Relaxed structures: I4mm BaSrTi2O6(100) [perovskite (110)] on R3c BiFeO3(11-20)

1 cell of BaSrTi2O6(100) on 1 of BiFeO3(11-20), with [010] along [1-10-1]; the film is strained by +0.3% and −0.7% in the plane and +0.3% along its normal. The learned potential PET-MAD placed the film on the substrate, for up to three pairs of terminations. DFT then relaxed up to 6 Å on each side of the interface, with the rest of the substrate held and the rest of the film rigid, and the same atoms of each slab alone.

The strained slab of I4mm BaSrTi2O6(100) [perovskite (110)] alone (7 Ba, 42 O, 7 Sr and 14 Ti atoms), relaxed in r2SCAN+rVV10:
70
Lattice="5.5861 0 0 0.056 7.88 0 0 0 32" pbc="T T F"
O 1.556 2.348 6.519
O 4.733 6.044 6.517
Ba 0.324 0.253 7.445
O 3.118 0.26 7.553
Ti 2.866 2.237 7.668
Sr 0.354 4.194 7.681
O 3.136 4.201 7.657
Ti 3.423 6.151 7.665
O 4.708 2.25 8.861
O 1.583 6.17 8.869
O 1.857 2.164 9.174
O 4.431 6.234 9.171
Sr 3.104 0.228 10.428
O 0.313 0.275 10.396
Ti 0.273 2.16 10.391
O 0.351 4.223 10.39
Ba 3.146 4.182 10.427
Ti 0.42 6.13 10.393
O 1.788 6.2 11.745
O 4.499 2.228 11.751
O 4.564 6.17 11.849
O 1.708 2.259 11.853
Ba 0.316 0.226 13.196
O 3.108 0.295 13.195
Ti 3.121 2.156 13.197
Sr 0.343 4.151 13.197
O 3.142 4.234 13.196
Ti 3.15 6.096 13.197
O 1.722 2.247 14.59
O 4.523 2.243 14.591
O 1.759 6.185 14.599
O 4.543 6.188 14.598
Sr 3.108 0.211 15.993
O 0.321 0.294 15.993
Ti 0.329 2.156 15.994
O 0.343 4.235 15.992
Ba 3.137 4.166 15.993
Ti 0.356 6.096 15.994
O 1.722 2.248 17.395
O 4.524 2.245 17.395
O 1.758 6.183 17.387
O 4.543 6.187 17.387
Ba 0.316 0.226 18.79
O 3.108 0.295 18.788
Ti 3.121 2.156 18.791
Sr 0.343 4.151 18.79
O 3.142 4.234 18.79
Ti 3.15 6.096 18.791
O 1.722 2.247 20.183
O 4.523 2.243 20.184
O 1.759 6.185 20.192
O 4.543 6.188 20.192
Sr 3.112 0.215 21.568
O 0.336 0.282 21.582
Ti 0.382 2.147 21.598
O 0.331 4.229 21.603
Ba 3.122 4.174 21.556
Ti 0.291 6.124 21.598
O 4.404 2.153 22.836
O 1.85 6.228 22.841
O 1.552 2.256 23.122
O 4.697 6.195 23.099
Ti 3.378 2.23 24.322
Sr 0.31 4.194 24.308
O 3.16 4.212 24.324
Ti 2.866 6.138 24.331
O 3.086 0.261 24.459
Ba 0.31 0.255 24.564
O 4.675 2.341 25.491
O 1.562 6.035 25.491

The interface (7 Ba, 14 Bi, 14 Fe, 84 O, 7 Sr and 14 Ti atoms), relaxed in r2SCAN+rVV10:
140
Lattice="5.5861 0 0 0.056 7.88 0 0 0 51.84" pbc="T T F"
O 4.912 6.392 6.71
O 4.063 2.025 6.88
O 0.681 3.94 7.354
Bi 3.659 0.005 7.593
Bi 2.898 3.822 7.825
Fe 0.043 2.312 8.022
Fe 0.363 5.732 8.026
O 0.051 0.487 8.365
O 2.006 5.811 8.957
O 1.801 2.571 9.241
O 4.423 2.894 9.356
O 4.821 5.988 9.57
O 3.378 0.286 10.252
Fe 3.067 2.179 10.65
Fe 3.048 6.154 10.584
Bi 5.575 0.065 10.692
Bi 5.564 4.093 10.825
O 3.353 4.306 11.152
O 4.871 2.115 11.834
O 1.758 6.572 11.951
O 4.549 6.59 12.178
O 2.11 2.106 12.324
O 0.609 4.245 13.065
Bi 2.832 0.027 13.449
Fe 0.333 2.194 13.449
Bi 2.86 3.967 13.449
Fe 0.361 6.134 13.449
O 0.581 0.304 13.832
O 2.138 6.046 14.573
O 4.521 2.65 14.72
O 1.728 2.65 14.957
O 4.931 6.046 15.103
O 3.374 0.304 15.844
Bi 0.039 0.027 16.228
Fe 3.126 2.194 16.228
Bi 0.067 3.967 16.228
Fe 3.154 6.134 16.228
O 3.402 4.245 16.611
O 4.903 2.106 17.352
O 1.756 6.59 17.499
O 4.549 6.59 17.736
O 2.11 2.106 17.882
O 0.609 4.245 18.623
Bi 2.832 0.027 19.007
Fe 0.333 2.194 19.007
Bi 2.86 3.967 19.007
Fe 0.361 6.134 19.007
O 0.581 0.304 19.39
O 2.138 6.046 20.131
O 4.531 2.675 20.28
O 1.733 2.655 20.515
O 4.928 6.023 20.649
O 3.396 0.301 21.406
Bi 0.032 0.011 21.819
Fe 3.141 2.197 21.774
Bi 0.067 3.967 21.787
Fe 3.167 6.093 21.776
O 3.418 4.217 22.194
O 4.923 2.107 22.879
O 1.803 6.5 23.098
O 4.548 6.559 23.243
O 2.149 2.098 23.442
O 0.575 4.206 24.282
Bi 2.807 7.864 24.529
Fe 0.252 2.186 24.582
Bi 2.821 3.877 24.613
Fe 0.262 6.125 24.595
O 0.559 0.292 24.725
O 4.421 2.411 25.88
O 1.937 6.127 25.858
O 1.71 2.519 26.059
O 4.665 6.062 26.097
O 3.097 0.316 27.279
Ti 3.198 6.074 27.347
Ba 0.308 0.249 27.359
Ti 3.127 2.179 27.387
Sr 0.316 4.171 27.406
O 3.164 4.244 27.463
O 4.561 2.237 28.717
O 1.726 6.214 28.728
O 1.762 2.214 28.79
O 4.519 6.265 28.821
O 0.348 4.237 30.124
Ti 0.367 6.131 30.141
Sr 3.112 0.209 30.161
O 0.334 0.303 30.177
Ti 0.349 2.177 30.167
Ba 3.145 4.193 30.168
O 4.522 2.259 31.54
O 1.78 6.197 31.535
O 1.719 2.276 31.568
O 4.568 6.189 31.569
Ba 0.327 0.238 32.945
O 3.12 0.307 32.943
Ti 3.133 2.168 32.946
Sr 0.354 4.163 32.945
O 3.153 4.247 32.945
Ti 3.162 6.108 32.946
O 1.734 2.26 34.338
O 4.535 2.256 34.339
O 1.771 6.197 34.347
O 4.555 6.201 34.346
Sr 3.119 0.223 35.742
O 0.332 0.307 35.742
Ti 0.341 2.168 35.743
O 0.355 4.247 35.74
Ba 3.148 4.178 35.742
Ti 0.368 6.108 35.743
O 1.734 2.261 37.143
O 4.536 2.257 37.144
O 1.77 6.196 37.136
O 4.555 6.2 37.135
Ba 0.327 0.238 38.538
O 3.12 0.307 38.537
Ti 3.133 2.168 38.54
Sr 0.354 4.163 38.538
O 3.153 4.247 38.538
Ti 3.162 6.108 38.539
O 1.734 2.26 39.932
O 4.535 2.256 39.932
O 1.771 6.197 39.941
O 4.555 6.201 39.94
Sr 3.123 0.227 41.316
O 0.348 0.295 41.33
Ti 0.394 2.159 41.346
Ba 3.134 4.186 41.305
Ti 0.302 6.136 41.346
O 0.343 4.242 41.352
O 4.416 2.165 42.584
O 1.861 6.241 42.589
O 4.709 6.208 42.848
O 1.564 2.269 42.871
Ti 3.389 2.242 44.071
Sr 0.322 4.207 44.056
O 3.171 4.224 44.072
Ti 2.878 6.151 44.079
O 3.098 0.274 44.208
Ba 0.322 0.267 44.312
O 4.687 2.354 45.239
O 1.573 6.047 45.24

The interface (7 Ba, 14 Bi, 14 Fe, 84 O, 7 Sr and 14 Ti atoms), relaxed in r2SCAN+rVV10:
140
Lattice="5.5861 0 0 0.056 7.88 0 0 0 51.84" pbc="T T F"
O 1.236 6.651 6.646
O 1.953 2.045 7.002
Bi 2.511 0.028 7.646
O 0.556 4.12 7.649
Bi 2.807 3.88 7.9
Fe 0.474 5.918 8.138
Fe 0.45 2.299 8.262
O 0.591 0.458 8.573
O 2.131 5.901 9.145
O 4.46 2.699 9.242
O 1.821 2.822 9.569
O 4.902 6.094 9.583
O 3.373 0.312 10.407
Fe 3.128 6.19 10.73
Bi 0.006 0.077 10.788
Fe 3.163 2.195 10.769
Bi 5.613 4.102 10.868
O 3.432 4.306 11.186
O 4.884 2.174 11.891
O 1.757 6.551 12.053
O 4.549 6.59 12.253
O 2.11 2.106 12.4
O 0.609 4.245 13.14
Bi 2.832 0.027 13.524
Fe 0.333 2.194 13.524
Bi 2.86 3.967 13.524
Fe 0.361 6.134 13.524
O 0.581 0.304 13.908
O 2.138 6.046 14.648
O 4.521 2.65 14.795
O 1.728 2.65 15.032
O 4.931 6.046 15.179
O 3.374 0.304 15.919
Bi 0.039 0.027 16.303
Fe 3.126 2.194 16.303
Bi 0.067 3.967 16.303
Fe 3.154 6.134 16.303
O 3.402 4.245 16.687
O 4.903 2.106 17.427
O 1.756 6.59 17.574
O 4.549 6.59 17.811
O 2.11 2.106 17.958
O 0.609 4.245 18.698
Bi 2.832 0.027 19.082
Fe 0.333 2.194 19.082
Bi 2.86 3.967 19.082
Fe 0.361 6.134 19.082
O 0.581 0.304 19.466
O 2.138 6.046 20.206
O 4.532 2.676 20.364
O 1.732 2.658 20.585
O 4.936 6.017 20.732
O 3.396 0.297 21.454
Fe 3.133 2.18 21.846
Bi 0.039 0.004 21.876
Bi 0.057 3.957 21.874
Fe 3.155 6.118 21.867
O 3.407 4.228 22.278
O 4.902 2.092 22.971
O 1.792 6.525 23.19
O 4.549 6.584 23.317
O 2.111 2.104 23.486
O 0.571 4.215 24.387
Bi 2.795 3.873 24.628
Fe 0.253 2.142 24.665
Fe 0.261 6.168 24.675
Bi 2.831 7.853 24.699
O 0.578 0.281 24.929
O 1.943 6.115 25.935
O 4.434 2.336 25.963
O 1.765 2.451 26.085
O 4.625 6.208 26.151
O 3.046 0.304 27.337
Ti 3.132 2.167 27.433
Ba 0.336 4.197 27.425
Sr 0.293 0.216 27.47
Ti 3.188 6.082 27.45
O 3.174 4.242 27.588
O 1.748 2.232 28.848
O 4.562 2.186 28.785
O 1.725 6.234 28.791
O 4.551 6.256 28.862
Ba 3.116 0.244 30.224
Ti 0.351 2.175 30.218
O 0.34 4.235 30.19
Sr 3.146 4.158 30.235
Ti 0.368 6.126 30.221
O 0.336 0.297 30.272
O 1.737 2.267 31.616
O 4.514 2.27 31.595
O 1.777 6.181 31.604
O 4.573 6.194 31.631
Sr 0.329 0.221 33.005
O 3.127 0.304 33.005
Ti 3.136 2.165 33.006
Ba 0.357 4.176 33.005
O 3.15 4.245 33.003
Ti 3.163 6.106 33.006
O 1.745 2.255 34.407
O 4.529 2.258 34.406
O 1.764 6.197 34.398
O 4.565 6.193 34.399
Ba 3.123 0.236 35.802
O 0.329 0.305 35.8
Ti 0.342 2.166 35.803
O 0.362 4.244 35.802
Sr 3.15 4.161 35.802
Ti 0.371 6.106 35.803
O 1.744 2.253 37.196
O 4.529 2.257 37.195
O 1.764 6.198 37.203
O 4.566 6.194 37.204
Sr 0.329 0.221 38.599
O 3.127 0.304 38.599
Ti 3.136 2.165 38.6
Ba 0.357 4.176 38.599
O 3.15 4.245 38.597
Ti 3.163 6.106 38.6
O 1.745 2.255 40.001
O 4.529 2.258 40
O 1.764 6.197 39.992
O 4.565 6.193 39.993
Ba 3.108 0.244 41.365
O 0.317 0.299 41.412
Ti 0.277 2.193 41.406
O 0.378 4.232 41.39
Sr 3.154 4.165 41.376
Ti 0.424 6.096 41.406
O 1.836 2.298 42.649
O 4.446 6.103 42.644
O 4.683 2.265 42.908
O 1.594 6.206 42.931
Sr 0.296 0.264 44.116
O 3.146 0.282 44.133
Ti 2.852 2.208 44.139
Ti 3.42 6.18 44.131
O 3.128 4.211 44.268
Ba 0.352 4.204 44.372
O 1.547 2.104 45.3
O 4.717 6.291 45.3
